Relaxed structures from a DFT study of an adlayer of NH2 on Ru/Si-terminated CsCl-type RuSi(110)

They can include metastable forms and reference structures, such as a clean host or a free molecule. Learned potentials proposed many of the starting structures, and made any amorphous part.

A slab (H24N12Ru32Si32), relaxed in rev-vdW-DF2 with the first 32 atoms held:
100
Lattice="10.1525 0 0 -3.3842 9.5719 0 0 0 22.5" pbc="T T F"
Ru 0.846 1.196 6
Si 3.384 1.196 6
Ru 5.922 1.196 6
Si 8.46 1.196 6
Si 0 3.59 6
Ru 2.538 3.59 6
Si 5.076 3.59 6
Ru 7.614 3.59 6
Ru -0.846 5.982 6
Si 1.692 5.982 6
Ru 4.23 5.982 6
Si 6.768 5.982 6
Si -1.692 8.375 6
Ru 0.846 8.375 6
Si 3.384 8.375 6
Ru 5.922 8.375 6
Si 0 0 8.072
Ru 2.538 0 8.072
Si 5.076 0 8.072
Ru 7.614 0 8.072
Ru -0.846 2.393 8.072
Si 1.692 2.393 8.072
Ru 4.23 2.393 8.072
Si 6.768 2.393 8.072
Si -1.692 4.786 8.072
Ru 0.846 4.786 8.072
Si 3.384 4.786 8.072
Ru 5.922 4.786 8.072
Ru -2.538 7.179 8.072
Si 0 7.179 8.072
Ru 2.538 7.179 8.072
Si 5.076 7.179 8.072
Ru 0.808 1.216 10.034
Ru 2.589 3.59 10.035
Ru 5.911 1.228 10.114
Ru 7.664 3.59 10.14
Ru 4.217 6.031 10.081
Ru 5.966 8.359 10.086
Si 8.507 1.225 10.17
Si 3.342 1.261 10.219
Si 5.081 3.569 10.185
Ru -0.826 5.97 10.191
Si 1.73 5.963 10.173
Si 6.765 6.029 10.164
Si -1.693 8.446 10.231
Ru 0.831 8.375 10.183
Si 3.392 8.389 10.175
Si 0.053 3.546 10.301
Si 3.397 4.782 12.005
Ru 7.69 0.006 12.087
Ru 5.848 4.859 12.119
Si 8.257 4.876 12.121
Si 4.886 0.028 12.21
Ru 2.401 0.227 12.173
Si 6.824 2.277 12.232
Ru 1.08 4.66 12.215
Si 0.17 6.949 12.154
Si 5.107 7.161 12.231
Ru -2.461 7.272 12.219
Ru 2.592 7.281 12.204
Si 10.089 0.002 12.316
Ru 4.328 2.415 12.25
Ru -0.855 2.459 12.298
Si 1.695 2.378 13.021
N 8.636 4.048 13.648
N -0.819 7.041 13.637
N 1.843 8.656 13.72
N 5.87 2.248 13.771
N 4.104 6.994 13.772
N 6.901 8.483 13.857
N 3.13 2.826 14.074
N 0.297 2.039 14.179
H 7.785 3.956 14.236
H -0.674 4.407 14.175
H -0.802 7.966 14.165
N 7.653 0.179 14.296
H 5.945 3.135 14.319
N 6.081 4.846 14.311
H 4.117 6.103 14.267
H -0.739 6.23 14.262
H 1.095 8.312 14.326
H 2.686 9.006 14.251
N 2.632 0.026 14.39
H 5.874 1.407 14.353
H 3.219 3.794 14.389
N 0.925 4.974 14.382
H 3.974 7.783 14.415
H 6.145 8.011 14.362
H 7.717 1.173 14.538
H -2.435 8.611 14.467
H 0.132 1.117 14.588
H 6.621 5.674 14.59
H 1.297 5.904 14.605
H 3.573 0.289 14.69
H 5.115 9.371 14.724
H 3.441 2.188 14.809
H 0.018 2.757 14.853
H 5.221 4.901 14.87
H 2.012 0.618 14.951
H 1.479 4.331 14.956

A slab (H26N13Ru32Si32), relaxed in rev-vdW-DF2 with the first 32 atoms held:
103
Lattice="10.1525 0 0 -3.3842 9.5719 0 0 0 22.5" pbc="T T F"
Ru 0.846 1.196 6
Si 3.384 1.196 6
Ru 5.922 1.196 6
Si 8.46 1.196 6
Si 0 3.59 6
Ru 2.538 3.59 6
Si 5.076 3.59 6
Ru 7.614 3.59 6
Ru -0.846 5.982 6
Si 1.692 5.982 6
Ru 4.23 5.982 6
Si 6.768 5.982 6
Si -1.692 8.375 6
Ru 0.846 8.375 6
Si 3.384 8.375 6
Ru 5.922 8.375 6
Si 0 0 8.072
Ru 2.538 0 8.072
Si 5.076 0 8.072
Ru 7.614 0 8.072
Ru -0.846 2.393 8.072
Si 1.692 2.393 8.072
Ru 4.23 2.393 8.072
Si 6.768 2.393 8.072
Si -1.692 4.786 8.072
Ru 0.846 4.786 8.072
Si 3.384 4.786 8.072
Ru 5.922 4.786 8.072
Ru -2.538 7.179 8.072
Si 0 7.179 8.072
Ru 2.538 7.179 8.072
Si 5.076 7.179 8.072
Ru 0.819 1.206 10.044
Ru 2.603 3.562 10.037
Ru 4.187 5.986 10.04
Ru 5.942 1.262 10.121
Ru 7.648 3.614 10.149
Si 1.709 5.95 10.123
Ru 0.898 8.422 10.112
Ru 5.961 8.385 10.059
Si 8.491 1.191 10.174
Si 3.385 1.274 10.199
Si 0.016 3.522 10.188
Si 5.081 3.627 10.211
Ru -0.867 6.036 10.151
Si 6.713 6.085 10.21
Si 3.417 8.328 10.197
Si -1.686 8.425 10.201
Ru 0.943 4.634 12.006
Ru 2.542 0.151 12.126
Si 8.255 4.9 12.111
Ru 4.304 9.494 12.123
Si 10.109 0.016 12.218
Si 6.864 2.234 12.169
Ru -0.846 2.422 12.233
Ru 4.326 2.457 12.237
Ru 5.821 4.983 12.158
Si 0.048 7.081 12.169
Ru 2.471 7.136 12.199
Ru -2.434 7.305 12.228
Si 1.581 9.54 12.235
Si 3.398 4.839 12.259
Si 4.976 7.154 12.831
Si 1.762 2.374 12.883
N 8.699 4.016 13.593
N 5.896 2.264 13.682
N -0.828 6.936 13.731
N 2.752 5.616 13.777
N 1.96 8.585 13.753
N 7.052 8.694 13.78
N 0.373 2.048 14.034
N 3.123 2.805 14.031
H 5.999 3.179 14.221
H 7.861 3.842 14.177
N 7.697 0.327 14.285
H 5.918 1.428 14.275
H -0.645 4.303 14.253
N 6.11 4.758 14.299
H -0.737 6.09 14.299
H -0.781 7.819 14.298
H -2.219 8.844 14.291
H 2.804 8.945 14.262
N 2.738 0.016 14.353
H 7.78 1.335 14.44
H 3.151 3.746 14.435
H 1.844 5.319 14.35
H 3.422 6.091 14.414
H 1.244 8.203 14.375
H 6.325 8.261 14.37
H 0.221 1.129 14.455
N 4.84 7.226 14.639
H 3.698 0.192 14.661
H 3.409 2.111 14.72
H 0.182 2.791 14.718
H 6.768 5.459 14.656
H 5.174 9.542 14.699
H 5.223 4.925 14.783
H 2.171 0.689 14.878
H 4.317 7.983 15.08
N 0.63 4.798 15.282
H 5.376 6.688 15.312
H 1.045 4.097 15.912
H 0.388 5.567 15.923

A slab (H26N13Ru32Si32), relaxed in rev-vdW-DF2 with the first 32 atoms held:
103
Lattice="10.1525 0 0 -3.3842 9.5719 0 0 0 22.5" pbc="T T F"
Ru 0.846 1.196 6
Si 3.384 1.196 6
Ru 5.922 1.196 6
Si 8.46 1.196 6
Si 0 3.59 6
Ru 2.538 3.59 6
Si 5.076 3.59 6
Ru 7.614 3.59 6
Ru -0.846 5.982 6
Si 1.692 5.982 6
Ru 4.23 5.982 6
Si 6.768 5.982 6
Si -1.692 8.375 6
Ru 0.846 8.375 6
Si 3.384 8.375 6
Ru 5.922 8.375 6
Si 0 0 8.072
Ru 2.538 0 8.072
Si 5.076 0 8.072
Ru 7.614 0 8.072
Ru -0.846 2.393 8.072
Si 1.692 2.393 8.072
Ru 4.23 2.393 8.072
Si 6.768 2.393 8.072
Si -1.692 4.786 8.072
Ru 0.846 4.786 8.072
Si 3.384 4.786 8.072
Ru 5.922 4.786 8.072
Ru -2.538 7.179 8.072
Si 0 7.179 8.072
Ru 2.538 7.179 8.072
Si 5.076 7.179 8.072
Ru 7.611 3.577 10.045
Ru -0.874 6.023 10.042
Ru 5.962 8.383 10.048
Ru 5.916 1.214 10.086
Si 8.447 1.221 10.141
Ru 4.217 5.934 10.067
Si 3.41 8.314 10.15
Ru 0.906 8.368 10.067
Ru 0.825 1.23 10.197
Si 3.42 1.215 10.188
Si 5.13 3.592 10.175
Si 1.646 5.916 10.226
Si 6.781 6.02 10.21
Si -1.696 8.4 10.187
Si -0.071 3.607 10.31
Ru 2.52 3.564 10.278
Si -0.034 7.167 12.024
Si 9.973 0.067 12.124
Si 6.779 2.379 12.148
Si 3.602 4.812 12.121
Ru 2.568 7.126 12.146
Ru -0.674 9.545 12.132
Ru 4.239 9.528 12.074
Ru 4.337 2.397 12.2
Ru 9.199 2.411 12.239
Ru 6.011 4.838 12.177
Ru 0.536 4.874 12.248
Ru -2.562 7.302 12.219
Si 1.685 9.429 12.242
Si 1.843 2.408 12.475
Si 5.082 7.261 12.685
Si 8.381 4.915 12.943
N 3.053 5.609 13.618
N -3.001 8.878 13.635
N 0.531 2.089 13.693
N 5.827 2.059 13.696
N 2.018 8.458 13.775
N 3.048 2.774 13.852
N 8.406 3.439 14.023
H 2.103 5.45 14.095
N -1.943 6.315 14.101
H -2.147 9.211 14.122
N 7.695 0.289 14.243
H 6.026 1.185 14.207
H 3.766 5.988 14.249
N 2.831 0.021 14.345
H 0.576 1.237 14.258
H 0.515 2.917 14.3
H 5.66 2.857 14.318
H 3.082 3.695 14.291
H 6.459 8.414 14.266
H 2.84 8.822 14.306
H 8.004 1.254 14.382
H 7.535 3.075 14.411
N 5.818 4.758 14.394
H 1.27 8.106 14.371
H 3 2.024 14.55
N 0.73 4.843 14.519
H -1.129 6.761 14.525
N 5.141 7.295 14.494
H 3.736 0.418 14.622
H -1.024 3.502 14.747
H 4.921 4.401 14.733
H 7.41 6.323 14.74
H 5.046 9.316 14.69
H 5.461 6.349 14.821
H -0.509 8.651 14.756
H 6.541 4.38 15.01
H 4.364 7.668 15.039
H 0.06 5.353 15.094
H 1.244 4.23 15.166

A slab (H26N13Ru32Si32), relaxed in rev-vdW-DF2 with the first 32 atoms held:
103
Lattice="10.1525 0 0 -3.3842 9.5719 0 0 0 22.5" pbc="T T F"
Ru 0.846 1.196 6
Si 3.384 1.196 6
Ru 5.922 1.196 6
Si 8.46 1.196 6
Si 0 3.59 6
Ru 2.538 3.59 6
Si 5.076 3.59 6
Ru 7.614 3.59 6
Ru -0.846 5.982 6
Si 1.692 5.982 6
Ru 4.23 5.982 6
Si 6.768 5.982 6
Si -1.692 8.375 6
Ru 0.846 8.375 6
Si 3.384 8.375 6
Ru 5.922 8.375 6
Si 0 0 8.072
Ru 2.538 0 8.072
Si 5.076 0 8.072
Ru 7.614 0 8.072
Ru -0.846 2.393 8.072
Si 1.692 2.393 8.072
Ru 4.23 2.393 8.072
Si 6.768 2.393 8.072
Si -1.692 4.786 8.072
Ru 0.846 4.786 8.072
Si 3.384 4.786 8.072
Ru 5.922 4.786 8.072
Ru -2.538 7.179 8.072
Si 0 7.179 8.072
Ru 2.538 7.179 8.072
Si 5.076 7.179 8.072
Ru 4.234 5.946 10.04
Ru -0.894 6.004 10.022
Ru 0.89 8.39 10.017
Ru 5.994 8.401 10.036
Si 3.429 1.197 10.122
Ru 0.837 1.255 10.134
Ru 7.6 3.565 10.064
Ru 5.943 1.184 10.158
Si 8.501 1.244 10.154
Ru 2.491 3.632 10.213
Si 5.109 3.635 10.205
Si 1.646 6.025 10.218
Si -1.67 8.324 10.218
Si 3.446 8.327 10.157
Si -0.033 3.698 10.295
Si 6.773 6.041 10.25
Si 1.84 2.223 12.076
Si 6.857 2.368 12.118
Ru 4.278 2.459 12.139
Ru 2.681 7.215 12.118
Ru -0.696 9.534 12.091
Si 1.631 9.504 12.147
Ru 4.394 9.561 12.101
Si 10.11 0.048 12.178
Ru -0.823 2.486 12.21
Ru 5.96 4.838 12.183
Ru 0.603 5.075 12.24
Si 3.256 4.893 12.284
Ru 7.507 7.321 12.349
Si 8.364 4.895 12.929
Si 4.989 7.081 12.894
Si -0.019 7.264 12.851
N 0.84 2.313 13.548
N 5.845 2.094 13.593
N 3.407 3.749 13.683
N 2.225 8.733 13.676
N -2.949 8.918 13.787
N 8.527 3.408 14.026
H 6.026 1.248 14.139
H 0.881 3.246 14.098
N 7.952 6.194 14.131
N 7.906 0.385 14.203
H 0.829 1.487 14.153
H 5.699 2.947 14.194
H 2.575 3.533 14.236
H -2.045 9.2 14.242
H 3.047 9.153 14.152
N 2.842 0.496 14.252
H 4.233 3.932 14.297
H 1.502 8.361 14.318
H 8.485 1.197 14.426
H 2.745 1.503 14.396
H 7.702 2.963 14.437
N 5.79 4.535 14.406
N 0.924 4.772 14.396
H 3.815 0.339 14.535
H 6.471 8.684 14.456
H 7.082 6.031 14.63
H -0.878 3.438 14.725
H 1.747 5.312 14.686
H -1.468 6.667 14.688
N 4.794 7.14 14.694
N 0.059 7.474 14.662
H 4.881 9.169 14.746
H 5.282 5.335 14.807
H 6.631 4.414 14.974
H 0.146 5.134 14.952
H 3.872 7.361 15.066
H -0.332 8.32 15.09
H 0.584 6.889 15.303
H 5.501 7.17 15.428

A slab (H26N13Ru32Si32), relaxed in rev-vdW-DF2 with the first 32 atoms held:
103
Lattice="10.1525 0 0 -3.3842 9.5719 0 0 0 22.5" pbc="T T F"
Ru 0.846 1.196 6
Si 3.384 1.196 6
Ru 5.922 1.196 6
Si 8.46 1.196 6
Si 0 3.59 6
Ru 2.538 3.59 6
Si 5.076 3.59 6
Ru 7.614 3.59 6
Ru -0.846 5.982 6
Si 1.692 5.982 6
Ru 4.23 5.982 6
Si 6.768 5.982 6
Si -1.692 8.375 6
Ru 0.846 8.375 6
Si 3.384 8.375 6
Ru 5.922 8.375 6
Si 0 0 8.072
Ru 2.538 0 8.072
Si 5.076 0 8.072
Ru 7.614 0 8.072
Ru -0.846 2.393 8.072
Si 1.692 2.393 8.072
Ru 4.23 2.393 8.072
Si 6.768 2.393 8.072
Si -1.692 4.786 8.072
Ru 0.846 4.786 8.072
Si 3.384 4.786 8.072
Ru 5.922 4.786 8.072
Ru -2.538 7.179 8.072
Si 0 7.179 8.072
Ru 2.538 7.179 8.072
Si 5.076 7.179 8.072
Ru 2.551 3.558 9.99
Ru 4.24 6.029 10.025
Ru 0.823 1.142 10.081
Ru 5.832 1.222 10.082
Si 8.426 1.193 10.125
Ru 0.844 8.319 10.127
Si 3.35 8.344 10.147
Si 3.336 1.23 10.212
Si 0.073 3.476 10.181
Si 4.99 3.623 10.206
Ru 7.614 3.615 10.169
Si 6.732 5.948 10.242
Ru -0.831 5.975 10.203
Si -1.692 8.341 10.156
Ru 5.918 8.382 10.174
Si 1.75 5.873 10.258
Ru 7.449 0.06 12.065
Si -1.376 4.642 12.116
Si -3.146 9.435 12.075
Si 5.041 0.071 12.24
Ru 9.183 2.248 12.152
Ru 4.126 2.42 12.242
Si 6.602 2.564 12.248
Ru 1.052 4.44 12.182
Ru 5.694 4.843 12.171
Ru 2.605 7.101 12.175
Si 5.023 7.134 12.223
Si -0.04 7.292 12.159
Ru -0.822 9.57 12.208
Ru 7.582 7.106 12.289
Si 3.373 4.718 12.942
Si 1.502 2.172 12.95
N 9.189 0.415 13.189
N -1.787 5.561 13.53
N 1.004 7.094 13.61
N 5.953 0.187 13.813
N 7.701 2.605 13.761
N 4.229 7.375 13.847
H -0.946 5.832 14.049
H 0.875 6.153 14.128
H 9.354 0.532 14.192
H 1.011 7.905 14.233
H 5.487 1.023 14.309
H 7.863 3.467 14.288
N 0.598 4.613 14.322
H 7.016 5.234 14.315
H 4.177 8.309 14.253
H 7.649 1.789 14.377
N 4.328 2.208 14.378
N 6.034 4.827 14.36
N 7.131 7.741 14.379
H 2.568 8.938 14.421
N -0.742 9.261 14.375
H -0.299 4.167 14.537
H 4.083 6.61 14.529
H 6.138 7.895 14.572
H -0.557 8.284 14.608
H -2.431 8.572 14.607
N 1.328 1.969 14.707
H 3.433 0.215 14.767
H 3.396 2.126 14.808
H 4.726 3.042 14.799
H 6.11 3.897 14.771
H 1.286 4.07 14.842
N 3.32 5.001 14.761
H 5.327 5.338 14.895
H 1.562 1.006 15.006
H 2.468 5.495 15.034
H 7.456 6.962 14.962
H 0.521 2.355 15.19
H 3.343 4.15 15.326

A slab (H28N14Ru32Si32), relaxed in rev-vdW-DF2 with the first 32 atoms held:
106
Lattice="10.1525 0 0 -3.3842 9.5719 0 0 0 22.5" pbc="T T F"
Ru 0.846 1.196 6
Si 3.384 1.196 6
Ru 5.922 1.196 6
Si 8.46 1.196 6
Si 0 3.59 6
Ru 2.538 3.59 6
Si 5.076 3.59 6
Ru 7.614 3.59 6
Ru -0.846 5.982 6
Si 1.692 5.982 6
Ru 4.23 5.982 6
Si 6.768 5.982 6
Si -1.692 8.375 6
Ru 0.846 8.375 6
Si 3.384 8.375 6
Ru 5.922 8.375 6
Si 0 0 8.072
Ru 2.538 0 8.072
Si 5.076 0 8.072
Ru 7.614 0 8.072
Ru -0.846 2.393 8.072
Si 1.692 2.393 8.072
Ru 4.23 2.393 8.072
Si 6.768 2.393 8.072
Si -1.692 4.786 8.072
Ru 0.846 4.786 8.072
Si 3.384 4.786 8.072
Ru 5.922 4.786 8.072
Ru -2.538 7.179 8.072
Si 0 7.179 8.072
Ru 2.538 7.179 8.072
Si 5.076 7.179 8.072
Ru -0.868 5.99 10.036
Ru 4.208 5.99 10.036
Ru 0.941 8.375 10.034
Ru 6.017 8.374 10.034
Ru 0.833 1.221 10.136
Si 3.415 1.217 10.123
Ru 5.91 1.222 10.136
Si 8.491 1.218 10.123
Ru 2.49 3.58 10.115
Ru 7.567 3.58 10.114
Si -1.63 8.336 10.171
Si 3.446 8.336 10.171
Si -0.025 3.677 10.265
Si 5.051 3.677 10.265
Si 1.674 6.003 10.254
Si 6.75 6.003 10.254
Si 1.77 2.283 12.076
Si 6.845 2.284 12.077
Ru -0.669 9.536 12.072
Ru 4.407 9.536 12.072
Si 1.645 9.57 12.108
Si 6.721 9.571 12.108
Ru 4.229 2.45 12.163
Ru -0.848 2.45 12.163
Ru -2.49 7.243 12.242
Ru 2.587 7.243 12.241
Ru 0.693 4.955 12.251
Ru 5.769 4.954 12.251
Si 3.279 4.899 12.793
Si 8.356 4.899 12.794
Si 0.088 7.247 12.811
Si 5.164 7.247 12.81
N 0.758 2.171 13.56
N 5.834 2.17 13.561
N -2.833 8.876 13.659
N 2.243 8.876 13.659
N 3.344 3.434 13.888
N 8.421 3.434 13.889
H 0.728 1.31 14.113
H 5.806 1.309 14.113
H 0.659 3.075 14.148
H 5.735 3.074 14.149
N -2.128 6.168 14.058
N 2.95 6.168 14.058
H -1.929 9.162 14.117
H 3.148 9.161 14.117
N 2.882 0.427 14.241
N 7.958 0.426 14.241
H 2.466 3.127 14.306
H 7.543 3.127 14.307
H 1.562 8.426 14.306
H 6.639 8.425 14.305
H 2.658 1.4 14.428
H 7.737 1.4 14.426
H 3.858 0.356 14.539
H 8.934 0.352 14.54
N 0.659 4.573 14.502
N 5.734 4.572 14.502
H 2.046 6.127 14.518
H 7.121 6.126 14.519
H -1.002 3.487 14.607
H 4.074 3.485 14.606
H -1.404 6.661 14.603
H 3.673 6.66 14.602
N 0.144 7.458 14.629
N 5.224 7.458 14.627
H -0.089 5.069 14.99
H 4.985 5.064 14.992
H -0.301 8.289 15.039
H 4.775 8.285 15.041
H 1.492 4.671 15.086
H 6.567 4.671 15.088
H 0.475 6.787 15.315
H 5.547 6.781 15.311

A slab (H28N14Ru32Si32), relaxed in rev-vdW-DF2 with the first 32 atoms held:
106
Lattice="10.1525 0 0 -3.3842 9.5719 0 0 0 22.5" pbc="T T F"
Ru 0.846 1.196 6
Si 3.384 1.196 6
Ru 5.922 1.196 6
Si 8.46 1.196 6
Si 0 3.59 6
Ru 2.538 3.59 6
Si 5.076 3.59 6
Ru 7.614 3.59 6
Ru -0.846 5.982 6
Si 1.692 5.982 6
Ru 4.23 5.982 6
Si 6.768 5.982 6
Si -1.692 8.375 6
Ru 0.846 8.375 6
Si 3.384 8.375 6
Ru 5.922 8.375 6
Si 0 0 8.072
Ru 2.538 0 8.072
Si 5.076 0 8.072
Ru 7.614 0 8.072
Ru -0.846 2.393 8.072
Si 1.692 2.393 8.072
Ru 4.23 2.393 8.072
Si 6.768 2.393 8.072
Si -1.692 4.786 8.072
Ru 0.846 4.786 8.072
Si 3.384 4.786 8.072
Ru 5.922 4.786 8.072
Ru -2.538 7.179 8.072
Si 0 7.179 8.072
Ru 2.538 7.179 8.072
Si 5.076 7.179 8.072
Ru 7.569 3.583 10.043
Ru -0.851 6.022 9.977
Ru 4.186 5.955 10.041
Ru 0.917 8.42 10.039
Ru 5.988 8.351 10.007
Si 3.395 1.191 10.128
Ru 0.847 1.253 10.059
Ru 6.01 1.161 10.185
Si 8.567 1.22 10.2
Ru 2.49 3.606 10.227
Si 5.059 3.642 10.221
Si 6.74 5.981 10.201
Si -1.677 8.381 10.179
Si 3.512 8.382 10.208
Si -0.03 3.721 10.275
Si 1.667 6.039 10.259
Si 1.762 2.183 12.055
Ru 4.275 2.374 12.123
Si 6.849 2.393 12.087
Ru -0.801 9.53 12.14
Si 1.568 9.567 12.082
Ru -0.879 2.57 12.181
Ru 5.832 4.856 12.187
Ru 0.589 5.095 12.247
Ru -2.466 7.092 12.16
Ru 2.635 7.295 12.181
Ru 4.663 9.536 12.168
Si 3.246 4.859 12.571
Si 5.253 7.246 12.805
Si 0.048 7.304 12.868
Si -3.209 9.257 12.889
Si 8.277 4.87 12.953
N 0.787 2.369 13.507
N 5.865 2.112 13.568
N 2.239 8.883 13.583
N 3.379 3.458 13.729
N 3.001 6.103 13.885
N 8.449 3.414 14.041
H 3.114 9.273 14.026
H 6.021 1.274 14.13
H 0.701 1.541 14.115
H 0.702 3.305 14.057
N -2.201 6.226 14.145
N 7.902 0.44 14.246
H 5.698 2.975 14.155
H 2.557 3.103 14.214
N 2.977 0.481 14.278
H 2.093 5.999 14.338
H 1.56 8.509 14.266
H 3.957 0.77 14.369
H 8.265 1.375 14.425
H 4.152 3.692 14.391
N 5.709 4.545 14.399
H 2.473 1.333 14.523
H 7.608 3.007 14.451
N 0.662 4.716 14.522
H 3.75 6.307 14.55
H -0.953 3.514 14.735
H 7.074 6.201 14.657
H -1.456 6.733 14.658
N 5.218 7.275 14.653
N 0.104 7.508 14.653
N -2.951 9.326 14.665
H 5.309 5.399 14.811
H 5.066 9.39 14.827
H 6.608 4.476 14.88
H -1.953 9.296 14.923
H 6.078 7.731 14.992
H 4.444 7.827 15.031
H -0.161 8.464 14.97
H 1.499 4.702 15.115
H -0.054 5.214 15.053
H 0.656 6.96 15.304
H 10.052 0.267 15.364

A slab (H32N16Ru32Si32), relaxed in rev-vdW-DF2 with the first 32 atoms held:
112
Lattice="10.1525 0 0 -3.3842 9.5719 0 0 0 22.5" pbc="T T F"
Ru 0.846 1.196 6
Si 3.384 1.196 6
Ru 5.922 1.196 6
Si 8.46 1.196 6
Si 0 3.59 6
Ru 2.538 3.59 6
Si 5.076 3.59 6
Ru 7.614 3.59 6
Ru -0.846 5.982 6
Si 1.692 5.982 6
Ru 4.23 5.982 6
Si 6.768 5.982 6
Si -1.692 8.375 6
Ru 0.846 8.375 6
Si 3.384 8.375 6
Ru 5.922 8.375 6
Si 0 0 8.072
Ru 2.538 0 8.072
Si 5.076 0 8.072
Ru 7.614 0 8.072
Ru -0.846 2.393 8.072
Si 1.692 2.393 8.072
Ru 4.23 2.393 8.072
Si 6.768 2.393 8.072
Si -1.692 4.786 8.072
Ru 0.846 4.786 8.072
Si 3.384 4.786 8.072
Ru 5.922 4.786 8.072
Ru -2.538 7.179 8.072
Si 0 7.179 8.072
Ru 2.538 7.179 8.072
Si 5.076 7.179 8.072
Ru 0.885 1.203 10.039
Ru 2.578 3.596 10.039
Ru 4.27 5.989 10.039
Ru 5.962 8.382 10.039
Ru 5.759 1.111 10.095
Si 8.543 1.173 10.121
Ru 7.451 3.505 10.095
Si 0.083 3.566 10.121
Ru -1.01 5.897 10.095
Si 1.775 5.959 10.121
Ru 0.682 8.29 10.095
Si 3.467 8.352 10.121
Si 3.306 1.233 10.302
Si 4.998 3.626 10.302
Si 6.69 6.019 10.302
Si -1.77 8.412 10.302
Ru 7.594 0.021 11.981
Ru 9.286 2.414 11.981
Ru 0.825 4.807 11.981
Ru 2.517 7.2 11.981
Si 6.826 2.353 12.148
Si -1.634 4.745 12.149
Si 0.058 7.138 12.148
Si 1.75 9.531 12.148
Ru 4.319 2.303 12.39
Ru 6.011 4.696 12.39
Ru -2.449 7.088 12.39
Ru -0.757 9.481 12.39
Si 2.297 1.893 13.582
N 0.556 2.321 13.55
Si 3.989 4.286 13.581
N 2.248 4.713 13.551
Si 5.681 6.679 13.582
N 3.941 7.107 13.55
Si -2.779 9.072 13.582
N 5.632 9.5 13.55
N 6.176 0.011 13.66
N 7.868 2.404 13.66
N -0.593 4.797 13.66
N 1.1 7.191 13.66
H 8.94 0.906 13.84
H 0.48 3.299 13.838
H 2.171 5.691 13.841
H 3.865 8.085 13.838
H 6.04 0.913 14.188
H 7.732 3.306 14.188
H -0.728 5.699 14.188
H 0.964 8.093 14.188
H 7.648 1.66 14.327
H -0.811 4.052 14.327
H 0.88 6.446 14.327
H 2.573 8.838 14.327
H 0.174 1.802 14.359
H 1.867 4.193 14.359
H 3.56 6.587 14.359
H 5.251 8.979 14.359
N 4.923 1.959 14.536
N 6.616 4.352 14.536
N -1.845 6.745 14.536
N -0.153 9.138 14.536
H 4.449 1.079 14.775
H 6.141 3.473 14.775
H 7.834 5.865 14.776
H -0.627 8.258 14.776
H 2.876 0.254 15.202
H 4.569 2.647 15.201
H 6.262 5.04 15.202
H -2.199 7.433 15.202
N 2.249 2.249 15.369
N 3.942 4.642 15.368
N 5.633 7.035 15.369
N -2.827 9.428 15.369
H 1.418 1.858 15.819
H 3.11 4.252 15.819
H 4.802 6.645 15.82
H 6.493 9.039 15.82
H 3.045 2.084 15.982
H 4.738 4.477 15.981
H 6.43 6.87 15.982
H -2.032 9.263 15.983

A slab (H32N16Ru32Si32), relaxed in rev-vdW-DF2 with the first 32 atoms held:
112
Lattice="10.1525 0 0 -3.3842 9.5719 0 0 0 22.5" pbc="T T F"
Ru 0.846 1.196 6
Si 3.384 1.196 6
Ru 5.922 1.196 6
Si 8.46 1.196 6
Si 0 3.59 6
Ru 2.538 3.59 6
Si 5.076 3.59 6
Ru 7.614 3.59 6
Ru -0.846 5.982 6
Si 1.692 5.982 6
Ru 4.23 5.982 6
Si 6.768 5.982 6
Si -1.692 8.375 6
Ru 0.846 8.375 6
Si 3.384 8.375 6
Ru 5.922 8.375 6
Si 0 0 8.072
Ru 2.538 0 8.072
Si 5.076 0 8.072
Ru 7.614 0 8.072
Ru -0.846 2.393 8.072
Si 1.692 2.393 8.072
Ru 4.23 2.393 8.072
Si 6.768 2.393 8.072
Si -1.692 4.786 8.072
Ru 0.846 4.786 8.072
Si 3.384 4.786 8.072
Ru 5.922 4.786 8.072
Ru -2.538 7.179 8.072
Si 0 7.179 8.072
Ru 2.538 7.179 8.072
Si 5.076 7.179 8.072
Ru 0.818 1.2 10.138
Ru 5.894 1.201 10.138
Ru 2.51 3.593 10.138
Ru 7.586 3.593 10.138
Ru -0.874 5.987 10.138
Ru 4.202 5.986 10.138
Ru 0.818 8.38 10.138
Ru 5.894 8.379 10.138
Si 3.384 1.154 10.177
Si 8.46 1.155 10.177
Si 0 3.547 10.177
Si 5.076 3.547 10.177
Si 1.692 5.94 10.177
Si 6.768 5.94 10.177
Si -1.692 8.333 10.177
Si 3.384 8.333 10.177
Si 1.834 2.248 12.085
Si 6.91 2.249 12.086
Si -1.551 4.642 12.086
Si 3.526 4.641 12.085
Si 0.142 7.035 12.086
Si 5.218 7.034 12.085
Si -3.242 9.427 12.085
Si 1.834 9.428 12.086
Ru 4.186 2.352 12.223
Ru 9.262 2.352 12.223
Ru 0.801 4.745 12.222
Ru 5.878 4.745 12.222
Ru 2.493 7.138 12.223
Ru 7.57 7.138 12.223
Ru -0.89 9.53 12.222
Ru 4.186 9.531 12.222
N -0.232 0.783 13.519
N 4.844 0.783 13.52
N 1.46 3.176 13.519
N 6.536 3.175 13.52
N -1.924 5.569 13.52
N 3.152 5.569 13.519
N -0.232 7.962 13.521
N 4.845 7.962 13.519
H 3.924 0.645 14.1
H 9.001 0.645 14.099
H 0.584 1.047 14.076
H 5.66 1.047 14.077
H 0.541 3.038 14.099
H 5.616 3.038 14.1
H 2.276 3.44 14.075
H 7.352 3.44 14.077
H 2.232 5.431 14.099
H 7.308 5.431 14.1
H -1.109 5.833 14.078
H 3.968 5.833 14.076
H -1.152 7.824 14.1
H 3.925 7.824 14.099
H 0.584 8.226 14.078
H 5.66 8.226 14.075
N 2.436 0.593 14.4
N 7.513 0.592 14.4
N -0.947 2.985 14.4
N 4.128 2.986 14.401
N 0.745 5.378 14.4
N 5.82 5.379 14.4
N -2.641 7.772 14.401
N 2.437 7.771 14.401
H 2.052 1.487 14.713
H 7.13 1.486 14.713
H -1.331 3.879 14.713
H 3.744 3.88 14.712
H 0.361 6.272 14.713
H 5.436 6.273 14.713
H -3.024 8.666 14.712
H 2.053 8.665 14.713
H 3.736 2.255 14.998
H 8.814 2.253 14.997
H 0.353 4.646 14.997
H 5.429 4.647 14.998
H 2.046 7.039 14.998
H 7.12 7.041 14.998
H -1.34 9.434 14.998
H 3.737 9.432 14.997
